Relaxed structures from a DFT study of an O vacancy near the interface of amorphous Al2O3 on amorphous InGaZnO4

They can include metastable forms and reference structures, such as a clean host or a free molecule. Learned potentials proposed many of the starting structures, and made any amorphous part.

A periodic cell (Al52Ga20In20O157Zn20, charge +1, net moment 1 μB), relaxed in r2SCAN:
269
Lattice="11 0 0 0 11 0 0 0 25.6374" pbc="T T T"
O 7.542 9.453 0.238
O 0.259 9.869 0.238
Ga 8.273 3.732 0.315
In 2.556 3.895 0.491
Zn 6.878 0.214 0.703
Zn 3.508 0.531 0.715
O 5.647 7.187 0.688
Ga 5.656 5.282 1.067
In 10.892 6.094 1.09
In 3.529 7.485 1.149
In 9.38 9.053 1.068
O 5.771 3.197 1.157
O 8.942 5.28 1.178
O 1.351 7.657 1.175
O 3.794 5.34 1.38
O 9.05 2.632 1.609
Zn 10.953 2.82 1.639
O 3.235 9.866 1.719
O 0.343 0.897 1.758
O 2.983 2.158 1.778
Zn 1.373 9.58 1.879
O 0.966 4.407 2.119
O 5.708 0.267 2.342
Ga 5.656 2.087 2.548
O 9.708 7.486 2.533
O 8.739 10.535 2.505
O 6.366 5.553 2.829
Zn 8.43 5.836 3.024
Ga 10.309 0.248 3.134
O 4.204 7.71 3.154
Zn 8.761 2.847 3.478
Ga 2.78 2.066 3.599
O 0.366 9.672 3.574
In 4.179 9.927 3.577
O 7.059 2.064 3.797
Ga 1.59 4.85 3.776
O 4.547 2.729 3.913
Zn 4.953 4.736 3.959
O 1.09 6.6 3.974
Ga 10.732 7.882 4.021
In 6.049 7.389 4.179
In 7.375 10.905 4.207
O 9.388 4.418 4.423
O 10.011 1.444 4.49
Zn 2.932 7.134 4.54
O 5.957 9.442 4.505
O 2.92 0.518 4.58
O 1.558 3.127 4.588
O 3.202 5.167 4.723
O 7.926 6.869 4.876
Zn 1.476 10.212 5.136
O 2.927 8.944 5.201
Ga 5.88 2.47 5.408
Zn 10.719 3.244 5.448
O 6.23 4.301 5.404
O 8.753 10.026 5.541
O 10.559 7.921 5.812
O 6.682 0.939 6.033
In 8.098 4.993 6.002
O 4.996 7.027 6.013
In 9.712 0.523 6.606
O 4.395 2.544 6.623
In 2.715 3.958 6.61
In 8.634 8.237 6.672
Zn 3.17 0.948 6.783
O 0.714 4.63 6.841
O 0.644 10.658 6.783
Zn 0.167 6.457 6.871
O 9.69 2.631 7.024
In 3.935 8.52 6.993
Zn 5.558 5.863 7.384
O 9.051 6.199 7.438
O 1.778 7.68 7.611
O 4.181 10.526 7.603
O 1.979 2.18 7.777
O 6.924 8.797 7.811
In 6.349 10.839 7.791
O 6.942 4.104 7.901
O 4.043 4.821 7.991
Ga 0.832 9.271 7.993
Ga 5.144 3.276 8.262
O 8.465 0.317 8.36
O 10.133 8.802 8.528
In 8.141 2.446 8.602
In 0.18 3.407 8.612
O 6.04 1.731 8.743
Zn 8.148 5.519 9.107
O 4.21 8.159 9.058
O 6.108 6.155 9.291
Zn 2.271 7.01 9.337
O 1.932 10.083 9.307
Zn 1.573 0.983 9.382
O 10.737 1.507 9.52
O 9.308 3.982 9.594
Ga 3.727 9.82 9.747
In 6.413 8.232 9.767
O 1.66 4.168 9.908
Ga 10.011 7.896 10.141
O 5.553 10.332 10.065
O 4.622 3.455 10.194
O 8.315 7.142 10.32
In 9.459 0.183 10.425
Ga 4.835 5.304 10.357
O 0.519 6.896 10.383
Zn 5.993 1.387 10.632
O 7.959 1.674 10.691
O 3.311 6.345 10.764
Ga 2.881 3.16 10.939
O 2.188 1.488 11.229
O 9.817 9.356 11.32
In 9.25 3.029 11.612
In 1.206 5.362 11.671
O 3.481 9.323 11.661
O 5.516 5.871 12.038
Ga 4.32 7.432 11.984
Zn 7.63 6.353 12.062
O 5.97 8.416 12.056
O 5.172 1.22 12.316
O 0.062 3.627 12.268
Zn 5.193 10.298 12.328
O 8.198 4.603 12.44
O 10.167 1.015 12.452
O 2.878 4.185 12.456
Ga 1.011 1.351 12.707
Ga 9.868 8.964 13.133
Ga 2.33 9.116 13.185
O 8.393 7.77 13.298
Zn 4.386 4.773 13.414
O 3.268 7.394 13.443
O 0.603 8.288 13.414
O 1.643 10.821 13.633
Ga 6.008 1.99 13.714
O 0.542 5.625 13.655
O 7.862 2.165 13.756
Ga 6.783 8.446 13.862
O 5.937 3.802 14.006
Al 0.108 3.965 14.089
Al 7.795 4.051 14.063
O 6.349 10.209 14.07
O 0.895 2.347 14.265
O 9.575 9.982 14.619
In 9.413 1.088 14.721
Al 0.662 7.01 14.665
O 9.466 3.789 14.846
O 7.497 5.593 15.024
O 3.128 9.275 15.002
O 5.742 7.612 15.221
O 4.154 5.702 15.265
Al 3.664 7.542 15.28
O 5.389 1.442 15.401
Al 1.945 10.514 15.409
O 3.116 3.381 15.745
O 2.022 6.779 15.708
O 10.257 7.289 15.673
Al 6.262 10.93 15.688
Al 5.847 5.71 15.797
Al 1.442 2.488 16.014
O 0.742 4.235 15.951
Al 2.503 5.04 16.028
Al 8.682 6.519 16.025
O 7.903 0.317 16.22
O 2.293 0.974 16.246
Al 9.865 9.037 16.173
O 8.179 8.269 16.292
O 0.568 9.718 16.266
Al 4.636 2.764 16.384
O 10.561 1.873 16.467
Al 9.802 3.552 16.661
O 5.757 4.125 16.747
O 5.571 9.748 16.783
Al 6.535 8.215 16.933
O 8.083 2.833 17.238
O 8.956 5.157 17.172
O 3.97 7.683 17.259
O 6.667 6.392 17.357
Al 7.286 4.36 17.605
Al 7.922 1.168 17.762
O 2.543 5.205 17.805
O 2.818 10.211 17.759
O 4.323 1.966 17.909
Al 4.24 9.316 17.851
O 1.576 2.575 18.005
Al 1.089 9.63 17.969
Al 2.686 1.061 18.108
Al 2.738 6.881 18.291
O 10.162 9.122 18.346
O 10.362 3.525 18.461
O 1.383 7.984 18.486
O 6.502 0.547 18.629
Al 10.915 1.784 18.597
Al 1.19 4.297 18.619
O 9.34 0.832 18.747
O 6.763 8.502 18.707
O 0.876 0.194 18.793
O 0.159 5.761 18.842
Al 7.222 6.789 19.146
Al 9.488 5.071 19.162
Al 10.726 7.46 19.185
O 7.482 4.775 19.317
O 8.973 6.864 19.273
Al 5.143 1.542 19.454
O 4.582 9.349 19.645
Al 9.499 10.287 19.583
Al 6.402 9.979 19.78
O 3.361 0.935 19.877
O 3.444 6.749 19.919
O 1.88 4.231 20.329
O 0.463 1.901 20.407
O 6.006 2.825 20.45
O 5.955 6.403 20.351
O 8.023 10.16 20.483
Al 0.989 0.183 20.678
Al 4.843 7.774 20.748
Al 6.168 4.639 20.788
O 2.114 9.766 20.846
O 5.591 0.373 20.866
O 9.772 4.738 20.894
O 0.132 7.508 20.926
Al 3.783 10.523 20.919
Al 2.942 5.478 21.038
O 10.476 10.309 21.017
Al 1.277 2.99 21.46
O 6.203 8.791 21.47
O 4.372 4.586 21.637
Al 1.68 8.173 21.747
Al 6.6 1.678 21.819
Al 0.029 5.824 21.754
O 3.604 8.169 22.034
O 1.788 6.254 22.133
Al 7.599 9.629 22.12
O 8.274 2.341 22.256
O 7.208 4.852 22.301
Al 8.913 4.193 22.371
O 0.988 0.455 22.507
O 2.664 2.462 22.509
O 0.338 3.908 22.614
O 3.868 10.937 22.741
Al 10.613 10.22 22.829
Al 4.123 3.374 22.911
O 6.984 0.104 23.011
O 9.772 5.957 23.044
O 9.062 9.075 22.974
O 5.599 2.41 23.125
Al 2.454 0.84 23.299
O 0.77 8.836 23.263
Al 6.588 5.736 23.716
O 5.026 6.407 23.667
Al 9.259 7.462 23.748
Al 4.125 7.867 23.67
Al 5.338 10.805 23.738
Al 8.683 1.7 23.879
O 9.995 0.514 24.179
O 9.296 3.536 24.241
O 7.573 7.15 24.218
Al 0.09 3.874 24.322
O 5.335 9.104 24.256
O 4.031 3.453 24.689
O 2.816 8.028 24.819
O 2.135 0.512 24.967
Al 5.689 2.612 25.015
Al 1.03 8.37 25.01
O 6.687 4.599 25.119
O 5.153 0.789 25.228
O 7.474 1.93 25.187
O 0.976 5.11 25.182
O 10.249 7.636 25.219
Al 6.522 8.195 25.213
O 0.583 2.538 25.367
Al 0.421 0.696 25.503

A periodic cell (Al52Ga20In20O157Zn20), relaxed in r2SCAN:
269
Lattice="11 0 0 0 11 0 0 0 25.6374" pbc="T T T"
O 7.574 9.485 0.227
O 0.275 9.917 0.24
Ga 8.297 3.736 0.322
In 2.568 3.94 0.522
Zn 6.935 0.25 0.699
Zn 3.559 0.539 0.696
O 5.688 7.205 0.662
Ga 5.696 5.314 1.065
O 8.958 5.316 1.087
In 10.937 6.132 1.138
In 3.568 7.511 1.128
O 1.386 7.718 1.135
In 9.409 9.085 1.055
O 5.851 3.231 1.174
O 3.841 5.383 1.326
O 9.088 2.647 1.62
O 3.11 2.179 1.701
Zn 10.992 2.887 1.671
O 3.309 9.883 1.713
O 0.409 0.959 1.759
Zn 1.439 9.631 1.847
O 0.933 4.486 2.16
O 5.822 0.295 2.366
O 9.665 7.517 2.509
O 8.796 10.583 2.481
Ga 5.771 2.12 2.568
O 6.393 5.581 2.841
Zn 8.431 5.798 2.954
Ga 10.369 0.291 3.111
O 4.294 7.724 3.125
Ga 2.864 2.02 3.499
Zn 8.882 2.862 3.527
O 0.401 9.713 3.51
In 4.221 9.905 3.599
O 1.125 6.714 3.721
O 7.148 2.118 3.823
O 4.617 2.692 3.928
Zn 5.004 4.723 3.949
Ga 10.755 7.926 3.948
Ga 1.334 4.868 3.97
O 9.364 4.555 4.237
In 7.409 10.937 4.164
O 1.559 2.989 4.28
In 6.049 7.385 4.304
Zn 2.937 7.098 4.391
O 2.93 0.458 4.494
O 10.069 1.432 4.517
O 6.008 9.458 4.509
O 3.214 5.144 4.557
O 7.919 6.896 4.993
Zn 1.493 10.084 5.123
O 2.964 8.867 5.168
Ga 5.894 2.493 5.457
O 6.239 4.321 5.487
O 8.731 10.038 5.536
Zn 0.201 2.852 5.675
O 10.646 8.051 5.728
O 0.874 4.862 5.916
O 6.794 1.008 6.028
In 8.295 4.98 5.96
O 4.957 6.91 6.071
In 2.818 4.101 6.41
In 9.755 0.482 6.577
O 4.341 2.469 6.623
In 8.686 8.19 6.63
Zn 3.021 0.939 6.66
Zn 0.318 6.511 6.753
O 0.721 10.647 6.775
In 3.854 8.39 7.029
O 1.7 2.408 7.118
O 9.85 2.583 7.077
Zn 5.707 5.618 7.331
O 9.424 6.173 7.336
O 4.25 10.536 7.326
O 1.751 7.692 7.598
O 6.928 8.724 7.689
In 6.513 10.793 7.668
O 7.383 4.394 7.832
O 4.046 4.714 7.966
Ga 0.643 9.212 7.951
O 8.549 0.395 8.322
Ga 4.773 3.057 8.403
O 9.899 8.769 8.408
In 8.154 2.531 8.534
O 6.116 1.87 8.696
In 0.35 2.931 8.758
Zn 8.617 5.481 9.016
O 4.127 8.496 9.115
O 5.843 6.204 9.235
Ga 4.014 10.391 9.305
O 0.176 1.033 9.537
O 9.529 3.79 9.621
Zn 2.119 7.675 9.658
In 6.333 8.195 9.654
O 1.233 9.428 9.682
O 5.907 10.378 9.774
O 1.719 3.908 9.936
Zn 1.907 0.221 10.022
Ga 9.936 7.9 10.069
O 8.257 7.027 10.196
O 4.507 3.453 10.251
Ga 4.609 5.358 10.289
O 0.324 6.761 10.334
In 9.544 0.141 10.361
Zn 6.169 1.22 10.584
O 8.068 1.633 10.628
O 3.133 6.457 10.749
Ga 2.872 2.998 11.12
O 9.611 9.304 11.278
O 2.212 1.373 11.592
In 1.179 5.303 11.568
In 9.199 2.997 11.689
Zn 7.469 6.31 11.926
O 3.373 9.356 11.872
O 5.39 5.923 11.968
Ga 4.191 7.529 11.967
O 5.872 8.484 11.982
O 5.23 1.219 12.233
O 0.018 3.614 12.272
O 8.128 4.606 12.418
Zn 4.953 10.336 12.449
O 10.117 0.992 12.526
O 2.854 4.214 12.47
Ga 0.937 1.262 12.902
Ga 9.76 8.879 13.068
O 8.269 7.716 13.242
Ga 2.242 9.096 13.309
Zn 4.348 4.888 13.402
O 0.516 8.247 13.393
O 3.236 7.325 13.506
O 0.598 5.582 13.625
Ga 5.953 2.027 13.681
O 7.814 2.186 13.745
Ga 6.662 8.433 13.767
O 1.488 10.751 13.849
O 5.88 3.833 13.987
Al 0.08 3.97 14.074
Al 7.749 4.074 14.056
O 6.238 10.192 14.075
O 0.887 2.397 14.322
O 9.489 9.943 14.537
Al 0.642 6.957 14.627
In 9.339 1.064 14.724
O 9.434 3.81 14.831
O 7.45 5.574 15.051
O 3.065 9.226 15.096
O 5.718 7.606 15.228
O 4.115 5.683 15.33
Al 3.622 7.503 15.314
O 5.335 1.455 15.372
O 10.198 7.241 15.583
Al 1.897 10.45 15.588
O 1.959 6.761 15.741
Al 6.193 10.932 15.679
O 3.06 3.376 15.795
Al 5.811 5.699 15.828
O 0.673 4.238 16.02
Al 8.64 6.493 16.036
Al 9.815 8.986 16.012
Al 1.392 2.49 16.06
Al 2.45 5.032 16.063
O 7.846 0.306 16.204
O 2.239 0.975 16.301
O 8.181 8.253 16.343
Al 4.59 2.757 16.401
O 0.44 9.684 16.362
O 10.511 1.861 16.467
Al 9.797 3.562 16.655
O 5.73 4.104 16.773
O 5.523 9.752 16.797
Al 6.509 8.221 16.93
O 8.063 2.814 17.229
O 8.929 5.149 17.188
O 3.949 7.66 17.285
O 6.643 6.393 17.37
Al 7.271 4.332 17.615
O 2.724 10.164 17.733
Al 7.905 1.151 17.759
O 2.513 5.197 17.84
Al 4.18 9.306 17.849
O 4.288 1.931 17.918
O 1.532 2.575 18.045
Al 2.629 1.042 18.142
Al 0.977 9.588 18.075
Al 2.721 6.867 18.323
O 10.318 3.515 18.485
O 1.365 7.945 18.545
O 6.486 0.54 18.635
Al 10.88 1.79 18.641
Al 1.157 4.297 18.648
O 10.191 9.101 18.584
O 6.748 8.506 18.711
O 0.859 0.21 18.835
O 9.315 0.822 18.765
O 0.123 5.746 18.898
Al 7.203 6.792 19.147
Al 9.457 5.048 19.207
O 7.464 4.743 19.328
O 8.942 6.834 19.328
Al 10.695 7.443 19.275
Al 5.117 1.521 19.463
O 4.553 9.346 19.637
Al 9.478 10.31 19.666
Al 6.381 9.974 19.785
O 3.332 0.904 19.892
O 3.449 6.741 19.94
O 1.884 4.239 20.347
O 5.945 6.394 20.349
O 0.445 1.925 20.449
O 5.984 2.809 20.455
O 7.988 10.18 20.516
Al 0.973 0.207 20.722
Al 4.838 7.768 20.746
Al 6.154 4.629 20.786
O 5.566 0.359 20.873
O 9.77 4.708 20.94
O 2.069 9.765 20.858
Al 3.758 10.488 20.944
O 0.107 7.483 21.006
Al 2.948 5.478 21.061
O 10.439 10.386 21.099
Al 1.299 3 21.483
O 6.197 8.78 21.467
O 4.377 4.581 21.645
Al 6.593 1.666 21.82
Al 0.052 5.787 21.811
Al 1.665 8.176 21.775
O 3.608 8.229 22.022
Al 7.586 9.62 22.141
O 1.82 6.277 22.16
O 8.261 2.346 22.256
O 7.19 4.861 22.301
Al 8.875 4.197 22.393
O 1.004 0.479 22.543
O 2.692 2.463 22.512
O 0.429 3.973 22.64
O 3.87 10.938 22.763
Al 4.139 3.381 22.93
Al 10.611 10.25 22.882
O 6.984 0.11 23.01
O 9.058 9.084 22.999
O 5.607 2.406 23.134
O 9.778 5.943 23.087
Al 2.474 0.859 23.32
O 0.774 8.863 23.282
O 5.025 6.438 23.624
Al 6.581 5.76 23.711
Al 4.147 7.91 23.652
Al 5.35 10.834 23.748
Al 9.276 7.465 23.764
Al 8.704 1.725 23.876
O 10.003 0.54 24.198
O 9.319 3.538 24.214
O 7.579 7.166 24.205
Al 0.107 3.928 24.338
O 5.366 9.13 24.251
O 4.049 3.469 24.703
O 2.847 8.079 24.803
O 2.156 0.536 24.984
Al 5.713 2.651 25.026
Al 1.052 8.4 25.017
O 6.689 4.605 25.094
O 5.197 0.812 25.239
O 7.503 1.955 25.187
O 1.004 5.154 25.201
O 10.27 7.667 25.227
Al 6.556 8.227 25.207
O 0.601 2.582 25.367
Al 0.447 0.749 25.52

A periodic cell (Al52Ga20In20O157Zn20), relaxed in r2SCAN:
269
Lattice="11 0 0 0 11 0 0 0 25.6374" pbc="T T T"
O 7.589 9.496 0.239
Ga 8.279 3.746 0.331
O 0.279 9.931 0.258
In 2.566 3.961 0.502
Zn 6.902 0.254 0.654
Zn 3.556 0.546 0.672
O 5.704 7.199 0.659
Ga 5.696 5.314 1.089
O 8.963 5.329 1.08
In 10.942 6.151 1.141
In 3.571 7.521 1.099
O 1.386 7.728 1.126
In 9.418 9.106 1.102
O 5.883 3.227 1.19
O 3.841 5.393 1.324
O 3.072 2.212 1.62
O 9.051 2.664 1.64
O 3.361 9.796 1.558
Zn 10.961 2.898 1.666
O 0.386 0.976 1.766
Zn 1.487 9.652 1.856
O 0.911 4.489 2.175
O 5.782 0.293 2.288
O 9.678 7.518 2.539
Ga 5.83 2.097 2.587
O 8.835 10.545 2.594
O 6.404 5.564 2.874
Zn 8.456 5.788 2.948
O 4.32 7.72 3.111
Ga 10.412 0.295 3.166
Ga 2.858 2.025 3.422
In 4.346 9.903 3.437
O 0.459 9.72 3.529
Zn 8.85 2.822 3.556
O 1.143 6.746 3.713
O 7.151 2.02 3.89
O 4.609 2.676 3.877
Zn 5.002 4.683 3.978
Ga 1.368 4.893 3.956
Ga 10.786 7.964 3.964
O 2.922 0.335 4.074
O 1.648 3.015 4.341
O 9.314 4.531 4.257
In 6.057 7.334 4.318
In 7.48 10.916 4.313
Zn 2.936 7.153 4.369
O 6.086 9.406 4.445
O 10.1 1.455 4.553
O 3.227 5.198 4.575
O 7.935 6.913 5.057
Zn 1.674 10.2 5.065
O 3.068 8.882 5.206
Ga 5.701 2.382 5.524
O 6.153 4.201 5.541
Zn 0.086 2.915 5.625
O 8.84 10.121 5.694
O 10.66 8.082 5.752
O 0.824 4.897 5.862
In 8.266 4.988 5.971
O 6.548 0.863 6.072
O 5.068 6.824 6.149
In 2.768 4.021 6.345
O 4.078 2.298 6.532
Zn 0.271 6.516 6.711
In 8.713 8.245 6.674
In 9.863 0.516 6.808
O 0.927 10.714 6.781
In 3.995 8.358 7.001
O 9.672 2.628 7.073
O 1.429 2.554 7.156
Zn 2.734 0.94 7.298
Zn 5.62 5.328 7.348
O 9.394 6.261 7.41
O 1.796 7.636 7.608
O 4.093 10.398 7.686
O 7.404 4.387 7.782
O 6.976 8.811 7.818
In 6.294 10.837 7.859
O 3.955 4.492 8.045
Ga 0.897 9.262 7.967
O 8.403 0.397 8.395
In 8.001 2.536 8.544
O 10.157 8.927 8.498
Ga 4.206 2.659 8.566
O 5.926 1.873 8.697
In 0.18 3.128 8.758
Zn 8.464 5.512 9.027
O 4.232 8.092 9.12
O 10.976 1.099 9.317
O 6.012 6.011 9.278
Zn 2.223 7.166 9.431
O 1.908 9.817 9.453
Ga 3.791 9.826 9.643
Zn 1.869 0.798 9.691
O 9.401 3.846 9.673
In 6.381 8.061 9.664
O 1.597 4.006 10.021
O 5.605 10.337 10.037
Ga 9.989 7.939 10.074
O 8.326 7.077 10.236
Ga 4.732 5.22 10.304
In 9.431 0.194 10.363
O 4.477 3.374 10.439
O 0.447 6.883 10.362
Zn 5.96 1.431 10.607
O 7.915 1.698 10.648
O 3.205 6.279 10.783
Ga 2.78 3.104 11.203
O 9.725 9.35 11.279
O 2.146 1.425 11.506
In 9.141 2.995 11.706
In 1.095 5.341 11.661
O 3.505 9.32 11.672
Ga 4.279 7.409 11.939
O 5.433 5.831 12.012
Zn 7.545 6.352 12
O 5.978 8.349 12.016
O 5.191 1.179 12.312
O 10.988 3.571 12.319
Zn 5.229 10.258 12.256
O 10.083 0.96 12.38
O 8.15 4.633 12.471
O 2.716 4.209 12.654
Ga 0.876 1.256 12.816
Ga 9.832 8.959 13.086
Ga 2.337 9.121 13.192
O 8.369 7.752 13.281
Zn 4.355 4.794 13.407
O 3.268 7.401 13.439
O 0.578 8.288 13.375
O 0.363 5.637 13.619
Ga 5.991 1.98 13.705
O 7.857 2.176 13.738
O 1.569 10.767 13.717
Ga 6.749 8.415 13.835
O 5.898 3.788 14.017
Al 0.032 3.962 14.116
Al 7.742 4.076 14.088
O 6.341 10.182 14.064
O 0.656 2.247 14.354
Al 0.616 7.004 14.618
O 9.553 9.997 14.577
In 9.397 1.111 14.77
O 9.395 3.791 14.902
O 7.452 5.604 15.048
O 3.105 9.261 15.031
O 5.722 7.61 15.232
O 4.127 5.699 15.281
Al 3.631 7.53 15.274
O 5.38 1.437 15.399
Al 1.918 10.479 15.477
O 10.228 7.294 15.65
O 3.078 3.361 15.743
O 1.98 6.758 15.652
Al 6.246 10.917 15.674
Al 5.809 5.724 15.826
O 0.727 4.238 15.904
Al 1.382 2.489 16.05
Al 2.473 5.031 16.01
Al 8.662 6.519 16.024
Al 9.833 9.035 16.1
O 7.885 0.326 16.226
O 2.234 0.977 16.263
O 8.165 8.273 16.306
O 0.503 9.717 16.307
Al 4.608 2.758 16.381
O 10.504 1.89 16.569
Al 9.724 3.554 16.712
O 5.72 4.129 16.765
O 5.546 9.751 16.783
Al 6.514 8.222 16.939
O 8.917 5.175 17.192
O 8.03 2.844 17.276
O 3.935 7.682 17.253
O 6.631 6.399 17.383
Al 7.242 4.382 17.635
O 2.767 10.203 17.739
Al 7.893 1.17 17.782
O 2.5 5.218 17.789
Al 4.201 9.32 17.838
O 4.29 1.957 17.906
O 1.547 2.604 18.014
Al 1.028 9.628 18.016
Al 2.642 1.063 18.12
Al 2.718 6.882 18.3
O 10.328 3.553 18.49
O 1.367 7.98 18.502
O 10.169 9.132 18.451
O 6.472 0.545 18.628
Al 10.878 1.806 18.605
Al 1.167 4.317 18.644
O 6.751 8.517 18.709
O 0.861 0.227 18.801
O 9.306 0.848 18.778
O 0.135 5.776 18.87
Al 9.466 5.088 19.204
Al 7.208 6.809 19.164
Al 10.708 7.475 19.23
O 7.469 4.788 19.342
O 8.954 6.875 19.309
Al 5.113 1.543 19.457
O 4.558 9.358 19.628
Al 9.481 10.312 19.626
Al 6.379 9.988 19.788
O 3.332 0.932 19.88
O 3.443 6.752 19.916
O 1.884 4.255 20.335
O 0.454 1.942 20.414
O 5.991 2.831 20.438
O 5.94 6.416 20.354
O 7.998 10.178 20.494
Al 0.976 0.222 20.691
Al 4.833 7.787 20.74
Al 6.149 4.651 20.799
O 2.078 9.783 20.837
O 5.565 0.381 20.864
O 9.771 4.748 20.931
Al 3.758 10.513 20.928
O 0.119 7.517 20.964
Al 2.945 5.498 21.051
O 10.456 10.369 21.052
Al 1.29 3.012 21.473
O 6.194 8.804 21.456
O 4.372 4.597 21.631
Al 6.597 1.687 21.814
Al 0.045 5.825 21.799
Al 1.666 8.202 21.766
O 3.605 8.234 22.01
O 1.81 6.296 22.143
Al 7.59 9.635 22.128
O 8.27 2.361 22.242
O 7.196 4.88 22.302
Al 8.884 4.218 22.389
O 0.996 0.502 22.506
O 2.687 2.484 22.505
O 0.408 3.979 22.63
O 3.86 10.95 22.744
Al 4.138 3.399 22.923
Al 10.609 10.266 22.855
O 6.977 0.121 22.99
O 9.06 9.1 22.98
O 5.613 2.438 23.116
O 9.784 5.98 23.078
Al 2.461 0.873 23.302
O 0.768 8.885 23.271
O 5.028 6.444 23.603
Al 4.146 7.912 23.642
Al 6.584 5.773 23.719
Al 5.342 10.837 23.726
Al 9.275 7.493 23.772
Al 8.713 1.748 23.867
O 10.003 0.548 24.176
O 9.306 3.564 24.205
O 7.58 7.184 24.202
O 5.366 9.135 24.25
Al 0.095 3.937 24.333
O 4.06 3.498 24.691
O 2.827 8.054 24.766
O 2.137 0.55 24.961
Al 5.715 2.67 25.02
Al 1.046 8.419 25.017
O 6.683 4.613 25.098
O 5.186 0.834 25.198
O 7.503 1.962 25.171
O 0.999 5.157 25.199
O 10.263 7.692 25.234
Al 6.564 8.241 25.216
O 0.559 2.586 25.365
Al 0.437 0.757 25.526
